Relaxed structures: amorphous SiO2/HfO2 with an oxide layer of 50% B and 50% Eu

Each slab has the added oxide between SiO2 below and HfO2 above. Learned potentials melted, quenched and relaxed it. DFT then relaxed only its middle, for up to 12 steps.

A slab (B4Eu4Hf24O108Si24), relaxed in r2SCAN:
164
Lattice="10.5 0 0 0 10.5 0 0 0 29" pbc="T T F"
O 1.267 0.123 5.249
O 6.557 0.323 5.443
O 2.345 2.781 5.421
O 0.49 7.967 5.353
O 9.202 10.196 5.49
O 3.813 0.568 5.561
O 9.549 5.747 5.742
O 5.148 8.707 5.85
Si 0.176 9.542 5.821
Si 2.338 1.19 5.878
O 1.743 5.409 5.906
O 7.135 4.186 6.067
O 4.388 4.452 6.134
Si 0.481 6.482 6.139
Si 5.132 10.328 6.106
O 7.004 6.656 6.162
Si 2.765 4.144 6.276
Si 8.097 5.47 6.442
Si 7.849 10.387 6.374
Si 6.256 7.944 6.781
Si 5.749 4.013 6.957
O 7.51 8.94 7.045
O 0.181 9.492 7.435
O 1.971 1.234 7.462
O 5.652 2.505 7.511
O 7.8 0.941 7.636
O 5.297 0.058 7.732
O 0.517 6.892 7.713
O 2.685 3.723 7.846
O 8.501 5.274 8.018
O 5.387 7.601 8.112
Si 6.307 1.23 8.283
O 5.978 4.854 8.348
Si 0.326 8.301 8.503
Si 2.272 2.344 8.592
Si 7.346 5.209 9.162
O 1.617 8.653 9.434
O 9.554 8.161 9.515
O 3.384 1.632 9.573
O 1.138 2.852 9.633
Si 5.639 7.413 9.694
O 7.062 6.639 9.839
O 6.37 1.447 9.853
O 7.703 4.222 10.38
O 4.446 6.564 10.368
O 5.896 8.821 10.455
O 2.423 4.958 10.829
Si 1.568 3.586 11.037
Si 1.735 8.874 11.042
Si 3.225 1.213 11.143
Si 9.52 7.933 11.139
Si 3.289 6.203 11.442
O 2.498 10.276 11.36
Si 6.247 1.365 11.455
O 9.86 6.387 11.47
O 2.473 7.59 11.678
O 0.234 8.904 11.682
O 0.224 3.909 11.809
O 4.677 1.164 11.863
O 2.41 2.433 11.855
O 8.132 8.3 11.863
Si 6.684 9.042 11.875
O 7.078 0.113 12.001
Si 7.315 4.178 11.965
O 6.824 2.655 12.206
O 6.16 5.213 12.379
Si 10.018 5.164 12.537
O 8.559 4.558 12.91
O 3.764 5.751 12.919
O 5.684 8.639 13.052
Si 5.144 5.295 13.666
O 0.33 5.607 13.833
O 5.084 3.831 14.336
O 5.525 6.36 14.812
O 10.091 8.442 14.858
O 7.745 9.134 14.899
Eu 5.529 8.421 15.117
O 6.238 0.378 15.308
B 8.81 8.29 15.252
Eu 4.762 2.097 15.405
B 7.527 10.457 15.39
O 0.689 2.005 15.798
Eu 0.309 6.225 15.815
Eu 0.853 9.795 16.003
O 8.561 0.527 16.053
O 2.773 0.865 16.096
O 2.788 3.326 16.12
O 8.535 7.26 16.102
O 2.043 7.774 16.219
O 9.537 3.794 16.297
B 2.029 2.146 16.361
B 10.155 2.622 16.491
O 4.354 9.217 17.648
O 9.861 2 17.733
O 4.54 2.184 17.747
O 1.751 5.613 17.801
O 4.257 5.795 17.793
O 9.76 9.241 17.753
O 1.922 2.161 17.931
O 7.306 2.313 17.919
O 9.658 5.838 17.907
O 7.17 9.222 17.884
O 7.151 5.727 17.968
Hf 3.051 7.489 17.98
O 1.84 9.505 18.027
Hf 8.423 0.463 18.126
Hf 3.182 4.06 18.074
Hf 8.419 4.105 18.127
Hf 3.285 0.473 18.238
Hf 8.412 7.492 18.189
Hf 5.88 2.269 19.375
Hf 0.523 5.731 19.418
Hf 5.701 5.772 19.374
Hf 5.767 9.197 19.366
Hf 0.563 2.19 19.463
O 9.902 3.925 19.506
O 4.669 3.98 19.508
O 4.626 7.532 19.532
Hf 0.472 9.248 19.47
O 4.712 0.463 19.623
O 9.879 0.487 19.649
O 1.9 7.468 19.724
O 9.867 7.532 19.668
O 7.191 0.504 19.814
O 1.94 3.982 19.81
O 7.144 7.51 19.847
O 1.973 0.582 19.911
O 7.179 3.987 19.866
O 0.78 2.248 21.508
O 6.027 2.253 21.513
O 6.024 5.747 21.498
O 0.772 5.751 21.512
O 0.774 9.242 21.514
O 6.027 9.243 21.507
O 3.305 2.246 21.707
O 8.553 2.25 21.701
O 3.298 5.747 21.7
O 8.551 5.75 21.711
O 3.302 9.245 21.701
O 8.552 9.251 21.714
Hf 2.189 0.496 21.993
Hf 7.44 0.5 21.997
Hf 2.188 3.996 21.991
Hf 7.437 4 21.992
Hf 2.184 7.497 21.995
Hf 7.439 7.499 21.992
Hf 4.773 2.247 23.096
Hf 10.024 2.249 23.09
Hf 4.774 5.746 23.083
Hf 10.022 5.748 23.099
Hf 4.773 9.244 23.089
Hf 10.025 9.248 23.101
O 0.818 0.498 23.464
O 3.626 0.495 23.52
O 6.066 0.496 23.465
O 8.878 0.505 23.525
O 0.817 4 23.463
O 3.626 3.998 23.517
O 6.067 4.003 23.464
O 8.875 3.997 23.521
O 0.816 7.499 23.473
O 3.626 7.496 23.516
O 6.066 7.493 23.46
O 8.874 7.5 23.526

A slab (B4Eu4Hf24O108Si24), relaxed in r2SCAN:
164
Lattice="10.5 0 0 0 10.5 0 0 0 29" pbc="T T F"
O 7.506 3.908 5.199
O 5.923 6.235 5.389
O 10.264 2.8 5.477
Si 8.931 3.667 5.985
O 4.933 3.802 6.032
Si 6.281 4.722 5.96
O 3.517 6.931 6.018
O 5.306 8.948 6.031
O 1.143 0.468 6.107
O 2.437 2.69 6.113
O 4.754 1.205 6.325
O 9.44 5.187 6.295
Si 5.055 7.336 6.255
Si 0.943 2.064 6.392
O 1.452 8.335 6.513
Si 3.985 2.627 6.662
O 1.377 5.684 6.838
Si 2.263 7.018 7.021
Si 4.836 10.209 6.989
Si 1.723 9.815 7.092
O 8.547 2.899 7.368
O 6.855 5.044 7.45
O 3.308 9.922 7.417
Si 10.419 5.594 7.516
O 5.298 7.05 7.842
O 0.447 2.175 7.962
O 3.798 2.827 8.266
O 10.167 6.987 8.293
O 5.816 10.239 8.295
Si 6.586 6.3 8.434
Si 9.658 3 8.547
O 7.691 7.498 8.499
O 1.031 9.946 8.513
O 2.628 7.058 8.601
O 10.247 4.505 8.699
Si 9.05 7.477 9.366
Si 5.786 0.358 9.81
Si 3.577 2.499 9.817
O 9.434 8.971 9.849
O 9.355 2.222 9.908
O 6.381 5.81 9.967
Si 0.483 9.469 9.957
O 4.382 1.122 10.108
O 6.923 1.469 10.091
O 2.027 2.277 10.249
Si 2.65 7.454 10.151
O 3.754 8.589 10.446
O 1.237 8.145 10.522
O 8.838 6.401 10.58
O 4.082 3.762 10.676
Si 8.045 2.314 10.851
O 7.779 3.888 10.872
O 6 9.689 10.907
O 0.634 0.163 11.03
Si 7.572 5.468 11.035
O 2.903 6.128 11.024
Si 1.418 1.49 11.512
Si 4.832 8.83 11.633
Si 3.579 4.867 11.756
O 5.225 7.384 12.153
O 8.331 1.802 12.368
O 0.377 2.391 12.409
O 2.633 1.152 12.504
O 7.292 5.674 12.61
O 4.879 5.104 12.706
O 2.557 4.256 12.859
O 4.215 9.632 12.883
Si 9.647 1.804 13.318
Si 5.976 6.455 13.277
Si 3.462 0.336 13.618
O 9.961 0.307 13.847
O 6.898 7.782 13.844
O 0.734 7.831 14.17
O 4.473 1.351 14.379
Eu 1.031 4.477 14.416
O 9.607 2.876 14.579
Eu 4.315 3.813 14.556
O 9.713 5.983 14.727
O 2.424 10.264 14.74
O 5.691 5.829 14.831
B 10.192 7.25 14.847
B 6.795 8.481 14.989
Hf 0.529 9.709 15.034
O 6.399 9.769 15.044
O 6.406 3.01 15.072
O 2.282 2.926 15.443
Eu 7.687 4.786 15.459
O 2.961 5.579 15.47
Hf 6.122 1.097 15.745
O 9.716 8.188 15.826
O 7.042 7.763 16.191
O 8.02 1.152 16.343
O 0.59 0.779 16.369
Hf 9.603 2.096 16.616
B 2.473 5.431 16.731
Hf 2.653 1.388 16.761
O 9.24 4.064 17.006
O 1.137 5.743 16.961
O 4.73 1.498 17.129
Eu 5.076 6.679 17.055
O 6.294 4.958 17.433
Hf 8.539 8.009 17.576
O 2.654 10.021 17.597
O 3.282 5.039 17.739
B 0.67 6.636 17.947
O 6.149 9.938 18.048
O 9.351 9.668 18.052
O 2.152 2.476 18.25
O 9.795 6.47 18.208
O 1.428 7.584 18.496
O 9.81 2.237 18.685
O 7.076 2.538 18.778
O 7.085 7.376 18.764
O 4.28 7.89 18.832
Hf 9.612 4.337 18.983
Hf 5.752 1.158 19.102
Hf 2.583 9.086 19.227
Hf 6.131 4.208 19.291
Hf 2.856 3.894 19.427
Hf 9.593 0.432 19.506
O 4.571 2.752 19.514
Hf 5.933 8.716 19.58
O 0.916 4.665 19.777
O 7.956 4.876 19.889
O 4.433 5.162 19.94
O 0.913 10.231 19.927
O 4.381 10.225 19.972
O 7.663 10.45 19.999
O 2.615 1.353 21.545
O 6.116 1.357 21.545
O 9.617 1.352 21.546
O 2.614 6.601 21.529
O 6.112 6.605 21.528
O 9.618 6.601 21.532
O 2.615 4.071 21.729
O 6.117 4.076 21.732
O 9.619 4.072 21.727
O 2.615 9.326 21.736
O 6.117 9.33 21.739
O 9.615 9.326 21.736
Hf 0.868 5.188 22.011
Hf 4.365 5.187 22.01
Hf 7.869 5.188 22.008
Hf 0.866 10.44 22.027
Hf 4.365 10.44 22.027
Hf 7.867 10.441 22.029
Hf 2.616 2.603 23.127
Hf 6.117 2.606 23.127
Hf 9.618 2.606 23.126
Hf 2.614 7.847 23.118
Hf 6.115 7.848 23.118
Hf 9.615 7.849 23.119
O 0.869 1.306 23.503
O 4.367 1.306 23.502
O 7.867 1.308 23.504
O 4.365 3.749 23.543
O 0.866 3.75 23.545
O 7.869 3.75 23.541
O 0.869 6.552 23.487
O 4.364 6.551 23.486
O 7.864 6.553 23.482
O 0.863 8.993 23.549
O 4.364 8.992 23.547
O 7.866 8.994 23.551

A slab (B4Eu4Hf24O108Si24), relaxed in r2SCAN:
164
Lattice="10.5 0 0 0 10.5 0 0 0 29" pbc="T T F"
O 0.204 5.249 5.236
O 2.096 7.242 5.369
O 9.776 2.42 5.491
O 7.091 1.838 5.636
O 10 7.893 5.592
O 7.37 8.236 5.574
O 4.869 7.239 5.705
O 8.949 10.359 5.7
Si 0.604 6.722 5.857
Si 8.625 1.405 6.123
Si 10.411 3.842 6.073
O 4.255 3.054 6.241
Si 3.409 7.758 6.214
Si 8.78 8.806 6.173
O 3.461 9.398 6.238
Si 6.324 7.329 6.427
Si 5.748 2.313 6.524
O 7.015 5.874 6.616
O 1.421 3.504 6.656
O 5.224 0.851 7.045
O 9.135 4.276 6.986
O 2.651 1.291 7.232
Si 2.862 2.906 7.163
Si 3.783 0.12 7.27
O 6.499 3.457 7.396
Si 7.624 4.631 7.44
O 0.657 6.54 7.474
O 3.221 7.095 7.692
O 8.755 1.414 7.766
O 8.639 8.682 7.821
O 6.136 8.044 7.89
Si 1.826 6.92 8.515
O 3.176 3.6 8.621
O 3.758 9.966 8.731
Si 7.291 8.768 8.781
O 7.843 4.937 9.004
O 7.026 10.352 9.028
Si 8.204 1.006 9.203
O 1.653 8.344 9.307
O 4.931 5.202 9.552
O 2.214 5.793 9.616
Si 2.495 9.674 9.745
O 1.464 0.404 9.802
Si 3.387 4.666 9.792
O 7.287 2.134 9.855
Si 6.451 4.917 10.134
O 7.859 8.096 10.133
O 9.477 0.932 10.175
O 5.531 8.665 10.899
Si 0.41 0.882 10.95
O 5.239 0.947 11.091
Si 6.413 2.094 11.202
O 6.121 3.69 11.191
O 3.11 3.943 11.216
O 6.68 6.124 11.196
O 3.208 9.645 11.212
Si 6.799 7.712 11.279
O 1.004 2.305 11.567
Si 4.748 9.956 11.554
O 0.185 10.329 12.117
Si 2.285 3.034 12.296
O 7.258 1.697 12.521
O 7.195 8.111 12.791
O 3.243 2.028 13.116
O 5.058 9.807 13.162
O 1.739 4.077 13.492
Si 6.293 8.972 13.869
Eu 9.947 9.82 14.001
Si 7.364 1.29 14.088
O 7.393 10.122 14.247
O 8.927 1.502 14.493
O 1.451 8.98 14.582
O 6.109 1.822 14.918
Si 2.43 4.628 14.87
O 3.967 5.061 14.878
O 5.791 8.056 15.04
O 0.98 0.722 15.088
Eu 3.963 1.634 15.083
B 1.796 10.08 15.2
O 1.491 5.934 15.322
B 0.147 6.133 15.347
O 9.849 4.993 15.368
O 10.044 7.397 15.367
Eu 10.361 2.456 15.82
B 8.534 4.904 15.927
O 2.302 3.344 15.962
O 2.926 10.259 16.044
Eu 5.435 6.208 16.068
O 8.179 3.604 16.18
O 7.798 6.03 16.163
B 9.636 8.156 16.448
O 9.111 9.408 16.367
O 4.463 7.621 17.649
O 9.251 1.527 17.71
O 3.95 1.553 17.742
O 9.752 7.607 17.703
O 3.959 4.917 17.845
O 6.738 1.352 17.936
O 1.383 1.495 17.891
O 7.076 8.341 18.027
Hf 7.984 10.215 18.027
O 9.188 4.822 18.09
O 1.465 4.939 18.084
O 6.609 4.887 18.059
O 1.796 8.413 18.072
Hf 2.662 10.326 18.055
Hf 7.936 3.135 18.232
Hf 2.706 3.227 18.183
Hf 8.041 6.488 18.36
Hf 2.81 6.594 18.37
O 4.234 10.002 19.26
O 9.468 10.004 19.323
Hf 0.052 1.383 19.436
Hf 5.321 1.355 19.381
Hf 5.45 8.29 19.359
Hf 5.246 4.838 19.521
Hf 0.064 4.857 19.529
Hf 0.221 8.306 19.452
O 9.391 3.043 19.732
O 4.135 3.113 19.668
O 6.7 10.132 19.842
O 1.436 3.094 19.882
O 6.649 3.078 19.891
O 1.445 6.64 19.943
O 4.118 6.599 19.88
O 6.674 6.602 19.919
O 9.422 6.645 19.862
O 1.437 10.205 19.86
O 0.294 1.359 21.563
O 5.542 1.358 21.564
O 0.293 4.857 21.561
O 5.542 4.858 21.566
O 0.292 8.364 21.562
O 5.543 8.357 21.562
O 2.821 1.362 21.758
O 8.071 1.356 21.763
O 2.821 4.861 21.759
O 8.069 4.855 21.759
O 2.82 8.363 21.755
O 8.07 8.359 21.761
Hf 1.707 3.111 22.046
Hf 6.955 3.105 22.049
Hf 1.707 6.613 22.043
Hf 6.956 6.607 22.048
Hf 1.704 10.113 22.044
Hf 6.956 10.108 22.049
Hf 4.29 1.359 23.149
Hf 9.543 4.856 23.146
Hf 4.29 8.361 23.146
Hf 9.543 8.36 23.149
Hf 9.544 1.357 23.151
Hf 4.293 4.86 23.151
O 0.338 3.111 23.519
O 5.587 3.108 23.523
O 0.339 6.612 23.516
O 5.589 6.612 23.522
O 0.334 10.113 23.518
O 5.581 10.108 23.517
O 3.145 3.112 23.575
O 8.396 3.108 23.576
O 3.146 6.613 23.57
O 8.398 6.607 23.571
O 3.14 10.112 23.574
O 8.392 10.108 23.582

A slab (B4Eu4Hf24O108Si24), relaxed in r2SCAN:
164
Lattice="10.5 0 0 0 10.5 0 0 0 29" pbc="T T F"
O 7.592 0.254 5.278
O 5.003 0.852 5.268
O 8.409 8.034 5.283
O 10.147 10.115 5.504
O 2.281 0.068 5.554
O 4.732 4.597 5.718
O 7.334 5.437 5.655
O 6.743 2.852 5.823
Si 8.635 9.6 5.805
Si 6.46 1.243 5.938
O 3.147 2.494 6.021
O 2.041 4.934 5.991
Si 3.574 0.929 6.066
O 9.927 5.965 6.088
Si 8.407 6.592 6.113
Si 6.264 4.363 6.273
Si 3.355 4.049 6.406
Si 0.918 10.482 6.452
Si 0.693 5.272 6.859
O 0.814 1.424 7.175
O 8.428 9.501 7.415
O 3.861 0.274 7.542
O 6.341 0.931 7.53
O 0.218 3.897 7.524
O 7.872 6.981 7.606
O 5.873 8.886 7.721
O 0.94 9.397 7.656
O 6.105 4.55 7.905
O 3.555 4.084 8.032
O 1.153 6.205 8.087
Si 7.405 8.448 8.11
Si 5.293 10.36 8.183
Si 0.314 2.493 8.265
O 9.287 2.164 8.658
Si 4.897 4.13 8.945
Si 0.778 9.307 9.27
O 1.236 2.69 9.586
O 5.288 2.716 9.632
O 10.257 0.023 9.664
Si 0.843 6.316 9.669
O 7.624 8.714 9.746
O 4.926 10.253 9.744
O 0.212 7.839 9.797
O 2.274 9.489 9.879
Si 9.167 1.215 10.02
O 4.683 5.287 10.071
O 7.526 1.155 10.189
O 0.065 4.977 10.294
O 2.244 6.274 10.418
Si 3.76 9.44 10.535
Si 6.535 2.423 10.637
O 7.542 3.697 10.741
O 4.257 7.887 10.655
Si 0.54 3.478 10.831
Si 3.766 6.345 10.878
O 9.833 2.265 11.246
Si 7.801 9.184 11.299
O 8.97 10.249 11.731
O 3.645 10.191 11.957
O 1.52 3.505 12.1
O 6.056 2.269 12.177
O 6.425 9.681 12.153
O 7.935 7.868 12.341
O 3.727 6.001 12.464
Hf 8.084 3.545 12.65
O 1.171 10.29 13.052
O 9.835 4.262 13.151
Si 6.675 8.459 13.234
Hf 9.879 0.731 13.311
Si 2.727 9.918 13.263
O 5.44 7.502 13.487
Si 0.803 3.713 13.591
O 6.996 4.804 13.602
O 2.888 8.298 13.566
O 8.204 1.84 13.715
Si 3.916 7.036 13.692
O 0.61 2.184 14.217
Eu 5.574 1.629 14.261
O 3.333 0.364 14.461
O 1.615 4.75 14.463
O 7.035 8.977 14.732
B 6.455 4.819 14.824
O 9.857 10.203 15.027
O 3.714 6.426 15.173
O 5.575 3.841 15.258
B 10.267 8.973 15.493
O 6.734 5.877 15.695
O 1.096 8.741 15.669
Eu 1.544 6.399 15.899
Eu 1.575 0.538 15.988
O 9.407 8.019 16.027
Hf 7.322 7.779 16.276
O 5.227 1.2 16.363
O 0.181 4.376 16.638
Eu 4.711 5.281 16.925
B 1.324 3.711 16.974
O 2.49 4.423 17.279
O 5.659 7.485 17.398
O 1.375 2.421 17.487
B 5.289 1.293 17.677
O 7.803 9.313 17.672
O 2.819 9.994 17.738
O 8.185 3.518 17.853
O 0.321 6.703 17.931
O 8.248 6.672 17.933
O 3.061 7.008 17.86
O 0.142 10.209 18.066
Hf 9.456 4.968 18.177
Hf 9.677 8.442 18.283
Hf 4.263 8.675 18.309
O 5.356 0.078 18.441
O 5.37 2.47 18.407
O 5.841 5.114 18.96
Hf 6.961 3.295 19.326
Hf 2.076 3.343 19.365
O 0.52 4.597 19.412
Hf 1.767 6.652 19.39
Hf 1.663 10.11 19.379
Hf 7.055 10.063 19.415
Hf 6.85 6.72 19.456
O 0.582 8.351 19.743
O 5.738 8.424 19.741
O 7.79 1.415 19.829
O 2.565 1.443 19.881
O 3.043 4.991 19.92
O 3.031 8.503 19.915
O 8.358 8.45 19.933
O 8.237 5.032 19.951
O 1.772 3.201 21.537
O 7.02 3.205 21.548
O 1.769 6.705 21.541
O 1.767 10.197 21.537
O 7.016 6.707 21.554
O 7.015 10.2 21.55
O 4.301 3.201 21.738
O 9.548 3.203 21.742
O 4.299 6.701 21.735
O 9.545 6.702 21.742
O 4.296 10.198 21.743
O 9.544 10.198 21.746
Hf 3.187 1.449 22.02
Hf 8.435 1.45 22.032
Hf 3.185 4.95 22.02
Hf 8.433 4.951 22.035
Hf 3.182 8.449 22.023
Hf 8.429 8.451 22.037
Hf 0.525 3.199 23.125
Hf 5.77 3.199 23.132
Hf 0.52 6.699 23.128
Hf 5.765 6.7 23.135
Hf 0.524 10.197 23.127
Hf 5.769 10.198 23.135
O 1.818 1.447 23.491
O 7.065 1.452 23.503
O 1.818 4.946 23.494
O 7.065 4.947 23.509
O 1.818 8.452 23.501
O 7.065 8.454 23.515
O 4.623 1.451 23.554
O 9.878 1.45 23.555
O 4.622 4.953 23.552
O 9.877 4.953 23.556
O 4.622 8.447 23.554
O 9.876 8.447 23.559

A slab (B4Eu4Hf24O108Si24), relaxed in r2SCAN:
164
Lattice="10.5 0 0 0 10.5 0 0 0 29" pbc="T T F"
O 1.678 7.81 5.132
O 2.26 10.498 5.364
O 1.025 2.388 5.574
O 1.518 5.007 5.629
O 9.948 6.637 5.597
O 4.038 8.484 5.784
O 7.526 5.428 5.903
Si 1.042 6.544 5.913
Si 2.509 8.99 5.89
Si 2.102 1.363 6.24
O 3.497 2.172 6.229
O 5.747 3.474 6.304
Si 0.705 3.779 6.349
O 9.637 4.157 6.322
O 5.216 6.1 6.264
O 5.687 0.768 6.389
Si 9.001 5.64 6.451
Si 4.978 2.168 6.844
Si 6.244 4.941 6.75
Si 4.938 7.596 6.792
O 6.199 8.6 7.064
O 2.074 9.091 7.442
O 1.365 6.654 7.512
Si 6.011 10.142 7.531
O 1.629 1.094 7.788
O 8.922 6.267 7.943
O 0.963 3.523 7.951
O 7.383 0.137 8.199
O 9.574 1.588 8.248
O 4.189 7.248 8.16
O 6.573 4.87 8.357
Si 1.471 7.997 8.438
O 4.911 2.234 8.487
Si 0.591 2.062 8.591
O 4.709 10.22 8.556
O 10.448 8.305 8.865
Si 8.236 1.189 9.067
Si 9.49 7.036 9.249
O 7.452 2.565 9.296
Si 4.608 1.01 9.549
Si 6.906 4.019 9.712
Si 3.878 7.369 9.754
O 2.322 7.812 9.782
O 10.294 5.897 10.143
O 0.852 2.112 10.171
O 8.348 7.666 10.214
O 8.689 0.479 10.429
O 3.202 1.076 10.365
O 4.108 5.964 10.463
O 3.02 3.669 10.623
O 8.073 4.67 10.62
O 4.721 8.437 10.633
O 5.712 0.947 10.726
O 5.64 3.915 10.701
Si 2.285 2.29 10.898
Si 4.247 4.568 11.234
Si 9.434 5.177 11.328
Si 8.228 7.714 11.858
Si 8.695 0.285 12.005
O 10.154 3.909 12.062
O 6.65 7.474 12.151
Si 5.202 8.289 12.183
O 8.753 9.205 12.326
Si 5.75 0.819 12.355
O 9.042 6.383 12.367
O 1.809 2.321 12.486
O 7.376 1.006 12.701
O 9.835 1.253 12.661
O 5.504 9.777 12.747
O 4.177 4.614 12.83
Si 0.228 2.617 12.889
O 4.859 1.815 13.19
O 4.366 7.487 13.241
Eu 3.412 3.047 14.313
Eu 5.78 6.159 14.304
O 0.106 2.868 14.453
O 7.796 7.707 14.545
O 1.674 9.144 14.536
Eu 8.253 2.264 14.681
O 7.041 4.159 14.773
O 10.229 7.76 14.867
B 8.929 7.767 15.309
B 0.949 8.273 15.287
O 4.833 4.372 15.511
O 2.064 1.274 15.617
B 6.029 3.688 15.582
O 4.718 0.003 15.857
O 8.11 0.519 15.889
Eu 6.636 9.253 16.05
Hf 2.812 10.02 15.965
O 2.057 3.999 16.056
O 6.172 2.485 16.247
O 5.309 7.266 16.159
O 1.541 8.039 16.544
Hf 0.699 2.497 16.603
O 9.23 2.836 16.594
O 8.658 7.979 16.662
B 3.009 4.139 17.071
O 3.651 2.988 17.456
O 3.203 5.413 17.619
Hf 4.917 1.485 17.686
O 3.196 0.142 17.888
O 6.678 0.225 17.901
O 10.188 0.702 17.854
Hf 8.358 1.552 17.869
O 6.891 5.48 17.86
O 10.204 6.006 18.026
Hf 5.017 6.526 18.026
Hf 1.663 6.793 18.277
Hf 8.358 6.9 18.322
O 0.854 3.299 18.379
O 6.417 8.024 18.469
O 3.545 7.779 18.71
O 5.994 2.578 18.94
O 8.603 3.224 19.139
O 1.172 8.526 19.173
O 8.733 8.542 19.413
Hf 6.8 4.263 19.535
Hf 10.266 4.48 19.472
Hf 3.043 9.583 19.545
Hf 10.296 9.956 19.48
Hf 6.862 9.627 19.564
O 8.44 0.499 19.884
O 5.265 5.62 19.877
O 4.951 10.476 19.877
O 1.513 0.37 20.045
O 1.366 5.736 19.959
O 8.472 5.659 19.997
O 3.251 4.434 21.62
O 6.753 4.434 21.621
O 10.254 4.436 21.623
O 3.253 9.684 21.609
O 6.75 9.687 21.61
O 10.253 9.69 21.608
O 3.252 1.711 21.804
O 6.752 1.711 21.807
O 10.252 1.715 21.805
O 3.253 6.958 21.815
O 6.753 6.959 21.813
O 10.253 6.961 21.803
Hf 1.501 0.596 22.091
Hf 5.001 0.595 22.089
Hf 8.502 0.597 22.09
Hf 1.502 5.844 22.104
Hf 5.002 5.844 22.105
Hf 8.503 5.843 22.105
Hf 3.252 3.177 23.199
Hf 6.752 3.176 23.201
Hf 10.253 3.177 23.203
Hf 3.253 8.433 23.196
Hf 6.754 8.433 23.196
Hf 10.253 8.431 23.19
O 1.502 2.027 23.622
O 5.001 2.028 23.62
O 8.502 2.028 23.624
O 1.504 4.47 23.576
O 5.001 4.47 23.574
O 8.501 4.47 23.578
O 1.498 7.283 23.625
O 5.003 7.283 23.628
O 8.506 7.284 23.625
O 1.501 9.722 23.562
O 5 9.724 23.563
O 8.499 9.723 23.559

A slab (B4Eu4Hf24O108Si24), relaxed in r2SCAN:
164
Lattice="10.5 0 0 0 10.5 0 0 0 29" pbc="T T F"
O 0.426 2.668 5.186
O 3.056 2.138 5.308
O 5.72 2.302 5.251
O 8.345 2.953 5.339
O 6.562 4.777 5.817
Si 6.883 3.196 5.946
Si 9.728 3.36 6.047
Si 4.426 1.811 6.099
Si 1.737 2.535 6.142
O 4.343 6.039 6.141
O 10.031 4.957 6.172
O 3.531 8.483 6.22
O 1.696 6.511 6.32
O 4.562 0.267 6.476
Si 3.181 6.99 6.721
O 1.871 3.975 6.91
Si 5.746 5.693 6.866
Si 0.891 5.282 7.012
O 1.403 1.349 7.218
Si 4.098 9.515 7.342
O 6.633 6.939 7.354
O 4.299 2.592 7.522
O 6.863 2.815 7.541
O 9.836 2.84 7.601
O 9.449 0.381 8.076
Si 0.095 1.511 8.174
O 5.412 4.876 8.227
O 5.341 8.984 8.231
Si 5.512 3.273 8.341
O 3.284 7.019 8.356
O 7.892 8.933 8.403
O 2.936 9.624 8.494
O 0.522 5.616 8.55
Si 6.588 8.017 8.558
Si 8.561 10.122 9.269
Si 2.785 8.245 9.405
O 0.466 1.921 9.664
O 1.247 7.865 9.737
O 5.333 2.663 9.79
Si 0.614 6.382 9.939
O 7.65 0.729 10.102
O 6.967 7.442 10.073
O 9.544 6.529 10.277
O 2.891 1.452 10.541
O 9.103 9.148 10.49
Si 8.477 7.657 10.761
Si 4.338 2.067 10.898
O 3.515 8.4 10.857
Si 1.336 1.725 10.987
O 1.562 5.532 10.977
O 5.317 0.952 11.6
Si 7.041 1.116 11.581
O 0.669 0.415 11.677
O 4.006 3.322 11.828
O 1.161 3.062 11.889
O 7.178 2.706 11.987
Si 1.377 4.623 12.319
O 8.49 7.289 12.336
Si 3.413 8.482 12.51
O 7.372 0.19 12.824
O 10.47 5.218 12.889
O 2.586 9.877 13.046
Si 9.057 5.996 13.116
Si 0.989 10.318 13.147
O 7.87 4.925 13.185
O 2.719 7.294 13.298
O 4.827 8.78 13.259
Si 3.955 3.513 13.426
Si 7.057 3.542 13.413
O 2.571 4.479 13.522
O 0.081 9.142 13.743
O 5.487 3.978 13.767
Eu 5.448 0.195 13.934
O 0.928 1.099 14.155
O 3.76 2.096 14.232
O 7.685 2.672 14.601
O 9.253 6.602 14.644
Eu 3.179 7.928 15.438
Eu 9.667 2.09 15.46
Hf 2.454 1.167 15.609
B 9.153 5.576 15.576
Hf 10.197 8.584 15.635
O 9.904 4.494 15.682
O 1.121 7.182 15.822
O 4.312 10.318 15.898
O 9.087 10.484 16.031
O 1.336 2.657 16.104
O 3.857 5.934 16.137
O 1.32 9.956 16.133
Eu 1.74 4.916 16.324
O 8.146 5.765 16.489
O 8.137 8.137 16.482
B 7.456 6.996 16.727
O 6.26 6.815 17.331
O 3.449 3.613 17.494
O 2.805 0.942 17.694
Hf 4.741 5.165 17.815
O 10.236 8.656 17.809
Hf 8.174 10.061 17.789
O 6.522 4.075 17.86
O 3.011 8.805 17.853
O 6.277 9.288 17.904
O 9.734 2.854 17.973
Hf 4.523 10.233 18.034
O 7.183 1.242 18.145
Hf 1.187 10.179 18.211
Hf 8.635 4.588 18.266
O 2.449 5.885 18.308
O 10.482 5.577 18.366
O 9.793 0.558 18.603
B 10.312 1.843 18.688
O 4.681 1.358 19.242
O 1.093 1.691 19.167
Hf 2.98 2.636 19.169
B 1.307 5.436 19.166
O 8.159 6.427 19.205
Hf 6.349 2.627 19.319
O 4.763 6.546 19.326
Hf 6.414 7.785 19.29
Hf 9.918 7.454 19.421
Hf 2.959 7.556 19.456
O 1.535 4.151 19.718
O 8.228 8.945 19.658
O 4.665 3.867 19.755
O 4.66 9.035 19.803
O 1.321 9.072 19.83
O 8.053 3.71 19.876
O 1.182 6.562 20.078
O 2.955 7.904 21.444
O 6.459 7.899 21.446
O 9.953 7.903 21.443
O 6.463 2.65 21.454
O 2.956 2.652 21.451
O 9.954 2.652 21.454
O 2.953 5.177 21.647
O 6.456 5.176 21.646
O 9.952 5.178 21.646
O 2.958 10.43 21.64
O 6.457 10.427 21.635
O 9.953 10.43 21.638
Hf 1.201 4.063 21.936
Hf 4.704 4.065 21.938
Hf 8.204 4.059 21.941
Hf 1.203 9.316 21.924
Hf 4.705 9.313 21.927
Hf 8.205 9.31 21.924
Hf 2.956 1.399 23.033
Hf 6.457 1.392 23.033
Hf 9.953 1.395 23.033
Hf 6.455 6.649 23.032
Hf 2.952 6.652 23.03
Hf 9.952 6.651 23.03
O 1.206 2.69 23.408
O 4.704 2.691 23.407
O 8.205 2.687 23.416
O 1.201 7.943 23.396
O 4.7 7.945 23.402
O 8.204 7.942 23.402
O 1.204 0.249 23.452
O 4.709 0.248 23.456
O 8.203 0.244 23.454
O 1.201 5.502 23.46
O 4.704 5.504 23.46
O 8.202 5.5 23.463
